Relaxed structures from a DFT study of atomic H adsorbed on Al-terminated θ-CuAl2(001) precovered with 8.2 CH3 per nm²

They can include metastable forms and reference structures, such as a clean host or a free molecule. Learned potentials proposed many of the starting structures, and made any amorphous part.

A slab (Al64C12Cu24H37), relaxed in rev-vdW-DF2 with the first 48 atoms held:
137
Lattice="12.0884 0 0 0 12.0884 0 0 0 22.5" pbc="T T F"
Al 3.979 0.957 6
Al 10.023 0.957 6
Al 0.957 2.065 6
Al 7.001 2.065 6
Al 5.088 3.979 6
Al 11.132 3.979 6
Al 2.065 5.088 6
Al 8.11 5.088 6
Al 3.979 7.001 6
Al 10.023 7.001 6
Al 0.957 8.11 6
Al 7.001 8.11 6
Al 5.088 10.023 6
Al 11.132 10.023 6
Al 2.065 11.132 6
Al 8.11 11.132 6
Cu 0 0 7.218
Cu 6.044 0 7.218
Cu 3.022 3.022 7.218
Cu 9.066 3.022 7.218
Cu 0 6.044 7.218
Cu 6.044 6.044 7.218
Cu 3.022 9.066 7.218
Cu 9.066 9.066 7.218
Al 2.065 0.957 8.435
Al 8.11 0.957 8.435
Al 5.088 2.065 8.435
Al 11.132 2.065 8.435
Al 0.957 3.979 8.435
Al 7.001 3.979 8.435
Al 3.979 5.088 8.435
Al 10.023 5.088 8.435
Al 2.065 7.001 8.435
Al 8.11 7.001 8.435
Al 5.088 8.11 8.435
Al 11.132 8.11 8.435
Al 0.957 10.023 8.435
Al 7.001 10.023 8.435
Al 3.979 11.132 8.435
Al 10.023 11.132 8.435
Cu 0 0 9.653
Cu 6.044 0 9.653
Cu 3.022 3.022 9.653
Cu 9.066 3.022 9.653
Cu 0 6.044 9.653
Cu 6.044 6.044 9.653
Cu 3.022 9.066 9.653
Cu 9.066 9.066 9.653
Al 9.942 0.888 10.829
Al 7.003 2.028 10.815
Al 0.94 2.112 10.765
Al 5.074 3.949 10.768
Al 8.184 5.16 10.782
Al 3.913 6.923 10.832
Al 0.959 8.074 10.811
Al 7.053 8.105 10.824
Al 11.107 10.003 10.772
Al 5.095 10.051 10.801
Al 2.131 11.204 10.828
Al 11.084 4.067 10.873
Al 10.073 7.054 10.944
Al 4.004 0.983 11.009
Al 2.019 5.064 11.028
Al 8.07 11.097 11.027
Cu 12.076 0.014 12.026
Cu 6.081 6.063 12.042
Cu 9.048 3.038 12.084
Cu 3.014 9.065 12.076
Cu 6.032 0.013 12.241
Cu 2.995 3.012 12.174
Cu 12.07 6.047 12.246
Cu 9.03 9.046 12.201
Al 11.239 2.192 12.897
Al 6.836 3.893 12.88
Al 5.234 8.229 12.88
Al 0.792 9.925 12.875
Al 4.171 4.949 13.242
Al 10.279 10.932 13.323
Al 1.71 1.22 13.368
Al 7.756 1.378 13.483
Al 4.913 2.004 13.543
H 9.148 6.119 13.485
Al 1.713 7.419 13.489
Al 10.946 8.004 13.516
Al 4.309 10.727 13.466
Al 1.057 4.089 13.553
Al 10.197 4.763 13.58
Al 7.782 7.156 13.574
Al 7.141 10.129 13.568
C 4.323 5.422 15.167
H 10.86 0.323 15.348
C 1.601 0.694 15.286
H 4.693 6.451 15.265
C 10.469 11.388 15.254
C 8.022 1.618 15.444
C 3.978 10.507 15.418
H 1.2 11.762 15.358
C 4.734 2.01 15.534
C 1.272 4.082 15.54
C 10.106 4.386 15.535
C 7.377 6.932 15.513
C 1.941 7.67 15.455
C 10.678 7.954 15.493
H 5.095 4.76 15.588
C 7.307 10.219 15.557
H 7.885 2.689 15.651
H 7.171 5.86 15.671
H 1.653 8.707 15.683
H 4.27 9.475 15.666
H 2.922 10.622 15.684
H 11.228 10.709 15.673
H 9.024 1.338 15.787
H 0.871 1.365 15.763
H 10.279 3.326 15.766
H 2.219 3.615 15.837
H 3.415 5.312 15.764
H 2.978 7.536 15.784
H 9.817 8.572 15.778
H 2.535 0.75 15.851
H 3.783 2.45 15.858
H 5.543 2.633 15.941
H 9.097 4.649 15.889
H 10.527 6.949 15.906
H 6.497 7.488 15.861
H 8.205 9.7 15.913
H 7.322 11.242 15.95
H 9.562 11.297 15.857
H 4.824 1.016 15.99
H 7.283 1.067 16.038
H 0.458 3.478 15.962
H 1.217 5.076 16
H 1.298 7.006 16.047
H 11.565 8.387 15.976
H 6.44 9.706 15.993
H 4.574 11.183 16.043
H 10.829 4.976 16.114
H 8.227 7.208 16.15

A slab (Al64C12Cu24H37), relaxed in rev-vdW-DF2 with the first 48 atoms held:
137
Lattice="12.0884 0 0 0 12.0884 0 0 0 22.5" pbc="T T F"
Al 3.979 0.957 6
Al 10.023 0.957 6
Al 0.957 2.065 6
Al 7.001 2.065 6
Al 5.088 3.979 6
Al 11.132 3.979 6
Al 2.065 5.088 6
Al 8.11 5.088 6
Al 3.979 7.001 6
Al 10.023 7.001 6
Al 0.957 8.11 6
Al 7.001 8.11 6
Al 5.088 10.023 6
Al 11.132 10.023 6
Al 2.065 11.132 6
Al 8.11 11.132 6
Cu 0 0 7.218
Cu 6.044 0 7.218
Cu 3.022 3.022 7.218
Cu 9.066 3.022 7.218
Cu 0 6.044 7.218
Cu 6.044 6.044 7.218
Cu 3.022 9.066 7.218
Cu 9.066 9.066 7.218
Al 2.065 0.957 8.435
Al 8.11 0.957 8.435
Al 5.088 2.065 8.435
Al 11.132 2.065 8.435
Al 0.957 3.979 8.435
Al 7.001 3.979 8.435
Al 3.979 5.088 8.435
Al 10.023 5.088 8.435
Al 2.065 7.001 8.435
Al 8.11 7.001 8.435
Al 5.088 8.11 8.435
Al 11.132 8.11 8.435
Al 0.957 10.023 8.435
Al 7.001 10.023 8.435
Al 3.979 11.132 8.435
Al 10.023 11.132 8.435
Cu 0 0 9.653
Cu 6.044 0 9.653
Cu 3.022 3.022 9.653
Cu 9.066 3.022 9.653
Cu 0 6.044 9.653
Cu 6.044 6.044 9.653
Cu 3.022 9.066 9.653
Cu 9.066 9.066 9.653
Al 2.184 11.258 10.733
Al 9.943 0.879 10.811
Al 6.999 2.028 10.825
Al 0.971 2.095 10.765
Al 5.068 3.954 10.792
Al 11.127 4.012 10.805
Al 8.178 5.155 10.827
Al 3.899 6.922 10.831
Al 0.953 8.072 10.827
Al 7.021 8.132 10.77
Al 11.115 9.994 10.799
Al 5.097 10.062 10.804
Al 4.037 1.004 11.018
Al 2.024 5.047 11.032
Al 10.05 7.021 10.976
Al 8.063 11.087 11.016
Cu 0.013 0.007 12.012
Cu 6.046 6.038 12.035
Cu 9.061 3.017 12.079
Cu 3.051 9.094 12.054
Cu 3.019 3.003 12.198
Cu 12.059 6.036 12.236
Cu 9.082 9.034 12.199
Cu 6.035 12.08 12.26
Al 0.927 9.998 12.786
Al 11.287 2.178 12.859
Al 6.853 3.868 12.886
Al 5.252 8.228 12.857
Al 1.987 7.134 13.247
Al 10.108 11.114 13.169
Al 1.768 1.155 13.346
Al 4.261 4.865 13.362
Al 7.779 7.235 13.373
Al 7.781 1.354 13.492
Al 10.355 4.656 13.48
Al 4.316 10.709 13.504
Al 4.933 1.961 13.565
Al 1.116 4.061 13.568
Al 10.892 7.865 13.59
Al 7.16 10.124 13.569
H 0.028 9.182 13.9
C 10.437 11.444 15.108
C 2.175 7.552 15.187
H 10.849 0.365 15.251
C 1.624 0.634 15.265
C 4.459 5.288 15.304
C 7.578 6.783 15.305
H 1.754 8.556 15.346
H 1.239 11.695 15.341
C 10.066 4.442 15.441
H 7.301 5.726 15.418
H 4.853 6.308 15.404
H 11.217 10.728 15.415
C 8.014 1.601 15.46
H 3.228 7.593 15.485
C 4.056 10.466 15.468
C 4.729 1.941 15.553
C 1.258 4.05 15.564
C 10.781 7.85 15.583
C 7.377 10.127 15.557
H 0.869 1.296 15.716
H 7.806 2.657 15.686
H 10.174 3.37 15.661
H 5.207 4.604 15.73
H 6.734 7.382 15.677
H 4.347 9.431 15.7
H 9.034 1.383 15.8
H 9.069 4.753 15.775
H 3.012 10.589 15.778
H 9.575 11.314 15.768
H 2.541 0.713 15.856
H 3.791 2.417 15.866
H 0.453 3.407 15.947
H 2.21 3.626 15.906
H 3.542 5.208 15.896
H 1.656 6.85 15.851
H 8.445 7 15.936
H 10.112 8.657 15.916
H 8.296 9.604 15.852
H 4.768 0.937 15.992
H 7.314 0.989 16.043
H 5.556 2.521 15.983
H 1.134 5.037 16.027
H 10.818 4.984 16.026
H 10.434 6.914 16.03
H 11.781 8.065 15.986
H 6.531 9.578 15.994
H 7.389 11.128 16.006
H 4.685 11.129 16.075

A slab (Al64C12Cu24H37), relaxed in rev-vdW-DF2 with the first 48 atoms held:
137
Lattice="12.0884 0 0 0 12.0884 0 0 0 22.5" pbc="T T F"
Al 3.979 0.957 6
Al 10.023 0.957 6
Al 0.957 2.065 6
Al 7.001 2.065 6
Al 5.088 3.979 6
Al 11.132 3.979 6
Al 2.065 5.088 6
Al 8.11 5.088 6
Al 3.979 7.001 6
Al 10.023 7.001 6
Al 0.957 8.11 6
Al 7.001 8.11 6
Al 5.088 10.023 6
Al 11.132 10.023 6
Al 2.065 11.132 6
Al 8.11 11.132 6
Cu 0 0 7.218
Cu 6.044 0 7.218
Cu 3.022 3.022 7.218
Cu 9.066 3.022 7.218
Cu 0 6.044 7.218
Cu 6.044 6.044 7.218
Cu 3.022 9.066 7.218
Cu 9.066 9.066 7.218
Al 2.065 0.957 8.435
Al 8.11 0.957 8.435
Al 5.088 2.065 8.435
Al 11.132 2.065 8.435
Al 0.957 3.979 8.435
Al 7.001 3.979 8.435
Al 3.979 5.088 8.435
Al 10.023 5.088 8.435
Al 2.065 7.001 8.435
Al 8.11 7.001 8.435
Al 5.088 8.11 8.435
Al 11.132 8.11 8.435
Al 0.957 10.023 8.435
Al 7.001 10.023 8.435
Al 3.979 11.132 8.435
Al 10.023 11.132 8.435
Cu 0 0 9.653
Cu 6.044 0 9.653
Cu 3.022 3.022 9.653
Cu 9.066 3.022 9.653
Cu 0 6.044 9.653
Cu 6.044 6.044 9.653
Cu 3.022 9.066 9.653
Cu 9.066 9.066 9.653
Al 3.86 6.875 10.733
Al 9.955 0.889 10.827
Al 7.006 2.032 10.806
Al 0.976 2.09 10.791
Al 5.073 3.949 10.765
Al 11.133 4.017 10.825
Al 8.19 5.165 10.812
Al 0.948 8.071 10.805
Al 7.018 8.139 10.799
Al 11.112 10.001 10.769
Al 5.091 10.062 10.827
Al 2.145 11.211 10.83
Al 4.02 0.997 11.033
Al 2.007 5.04 11.019
Al 10.069 7.046 11.017
Al 8.083 11.111 10.976
Cu 12.087 0.008 12.034
Cu 6.032 6.038 12.011
Cu 9.07 3.027 12.08
Cu 2.993 9.04 12.055
Cu 6.074 0.009 12.237
Cu 3.024 3.042 12.198
Cu 9.05 9.098 12.198
Cu 0.01 6.053 12.26
Al 5.116 8.135 12.785
Al 11.279 2.177 12.886
Al 6.844 3.867 12.859
Al 0.792 9.907 12.858
Al 8.022 7.022 13.171
Al 4.274 4.892 13.344
Al 4.06 10.996 13.25
Al 1.783 1.179 13.362
Al 10.351 10.901 13.369
Al 7.774 1.39 13.483
Al 10.349 4.692 13.489
Al 1.727 7.426 13.505
Al 4.926 1.984 13.568
Al 1.11 4.084 13.565
Al 10.973 8.011 13.569
Al 7.24 10.268 13.591
H 6.016 8.951 13.898
C 7.695 6.695 15.111
C 3.881 10.58 15.192
C 1.586 0.755 15.304
C 4.416 5.414 15.262
H 7.278 5.687 15.255
H 4.805 6.439 15.338
H 4.29 9.571 15.347
C 10.547 11.359 15.301
H 10.832 0.326 15.41
C 8.06 1.605 15.445
H 6.919 7.414 15.419
H 1.19 11.824 15.403
C 10.112 4.444 15.458
C 1.99 7.673 15.468
H 2.829 10.554 15.5
C 4.778 1.999 15.564
C 1.31 4.108 15.554
C 10.759 8.007 15.557
C 7.355 10.277 15.585
H 0.84 1.44 15.73
H 7.95 2.677 15.665
H 10.323 3.389 15.683
H 5.169 4.75 15.715
H 1.698 8.708 15.698
H 11.387 10.756 15.678
H 9.056 1.296 15.781
H 9.091 4.659 15.794
H 8.558 6.82 15.769
H 3.035 7.551 15.776
H 2.503 0.833 15.895
H 3.827 2.429 15.901
H 5.585 2.639 15.949
H 2.248 3.635 15.871
H 3.499 5.338 15.852
H 9.839 8.527 15.855
H 8.048 9.489 15.914
H 9.677 11.152 15.93
H 4.415 11.275 15.851
H 4.894 1.012 16.03
H 7.306 1.062 16.028
H 0.484 3.525 15.983
H 1.265 5.112 15.991
H 10.808 5.058 16.043
H 10.752 7.007 16.006
H 11.603 8.56 15.993
H 6.362 10.033 15.988
H 7.676 11.221 16.033
H 1.364 7.01 16.077

A slab (Al64C12Cu24H36), relaxed in rev-vdW-DF2 with the first 48 atoms held:
136
Lattice="12.0884 0 0 0 12.0884 0 0 0 22.5" pbc="T T F"
Al 3.979 0.957 6
Al 10.023 0.957 6
Al 0.957 2.065 6
Al 7.001 2.065 6
Al 5.088 3.979 6
Al 11.132 3.979 6
Al 2.065 5.088 6
Al 8.11 5.088 6
Al 3.979 7.001 6
Al 10.023 7.001 6
Al 0.957 8.11 6
Al 7.001 8.11 6
Al 5.088 10.023 6
Al 11.132 10.023 6
Al 2.065 11.132 6
Al 8.11 11.132 6
Cu 0 0 7.218
Cu 6.044 0 7.218
Cu 3.022 3.022 7.218
Cu 9.066 3.022 7.218
Cu 0 6.044 7.218
Cu 6.044 6.044 7.218
Cu 3.022 9.066 7.218
Cu 9.066 9.066 7.218
Al 2.065 0.957 8.435
Al 8.11 0.957 8.435
Al 5.088 2.065 8.435
Al 11.132 2.065 8.435
Al 0.957 3.979 8.435
Al 7.001 3.979 8.435
Al 3.979 5.088 8.435
Al 10.023 5.088 8.435
Al 2.065 7.001 8.435
Al 8.11 7.001 8.435
Al 5.088 8.11 8.435
Al 11.132 8.11 8.435
Al 0.957 10.023 8.435
Al 7.001 10.023 8.435
Al 3.979 11.132 8.435
Al 10.023 11.132 8.435
Cu 0 0 9.653
Cu 6.044 0 9.653
Cu 3.022 3.022 9.653
Cu 9.066 3.022 9.653
Cu 0 6.044 9.653
Cu 6.044 6.044 9.653
Cu 3.022 9.066 9.653
Cu 9.066 9.066 9.653
Al 9.949 0.88 10.825
Al 7.007 2.024 10.813
Al 0.97 2.094 10.767
Al 5.076 3.948 10.767
Al 11.128 4.017 10.814
Al 8.184 5.162 10.825
Al 3.905 6.926 10.825
Al 0.964 8.067 10.813
Al 7.014 8.139 10.766
Al 11.122 9.992 10.766
Al 5.083 10.062 10.814
Al 2.14 11.206 10.823
Al 4.012 0.982 11.019
Al 2.034 5.06 11.019
Al 10.057 7.026 11.019
Al 8.079 11.104 11.019
Cu 6.043 6.039 12.022
Cu 0.002 12.084 12.023
Cu 9.071 3.02 12.077
Cu 3.027 9.066 12.077
Cu 3.027 3.022 12.187
Cu 0.001 6.039 12.25
Cu 9.073 9.065 12.185
Cu 6.045 12.083 12.248
Al 11.29 2.168 12.872
Al 6.852 3.865 12.872
Al 5.246 8.211 12.874
Al 0.809 9.911 12.872
Al 1.794 1.155 13.318
Al 4.269 4.873 13.335
Al 7.848 7.189 13.306
Al 10.31 10.921 13.33
Al 7.786 1.351 13.467
Al 10.363 4.671 13.482
Al 1.743 7.397 13.466
Al 4.318 10.718 13.478
Al 4.938 1.967 13.556
Al 1.117 4.066 13.557
Al 10.984 8.013 13.559
Al 7.161 10.106 13.555
C 1.636 0.66 15.242
C 7.701 6.688 15.229
H 10.865 0.343 15.341
C 4.435 5.363 15.261
H 7.292 5.671 15.31
H 4.834 6.384 15.344
C 10.472 11.409 15.256
H 1.244 11.724 15.325
C 8.055 1.584 15.429
C 10.092 4.416 15.442
C 2.023 7.638 15.426
C 4.055 10.479 15.441
C 4.755 1.953 15.547
C 1.305 4.076 15.548
C 7.352 10.106 15.546
C 10.812 7.994 15.552
H 1.785 8.689 15.649
H 0.883 1.333 15.681
H 9.09 1.413 15.743
H 7.808 2.632 15.658
H 10.356 3.371 15.662
H 5.182 4.684 15.699
H 6.966 7.372 15.68
H 3.059 7.461 15.735
H 4.289 9.428 15.665
H 11.223 10.734 15.694
H 2.55 0.742 15.835
H 9.052 4.565 15.751
H 8.623 6.749 15.813
H 3.025 10.664 15.763
H 9.557 11.329 15.849
H 3.823 2.432 15.871
H 2.244 3.608 15.869
H 3.52 5.288 15.855
H 9.873 8.453 15.887
H 8.292 9.636 15.861
H 7.394 0.947 16.03
H 4.799 0.952 15.992
H 5.588 2.535 15.966
H 0.481 3.482 15.968
H 1.249 5.076 15.996
H 1.362 7.009 16.034
H 10.881 6.992 15.993
H 11.637 8.592 15.966
H 6.528 9.509 15.962
H 4.727 11.106 16.04
H 7.298 11.103 16
H 10.736 5.059 16.054
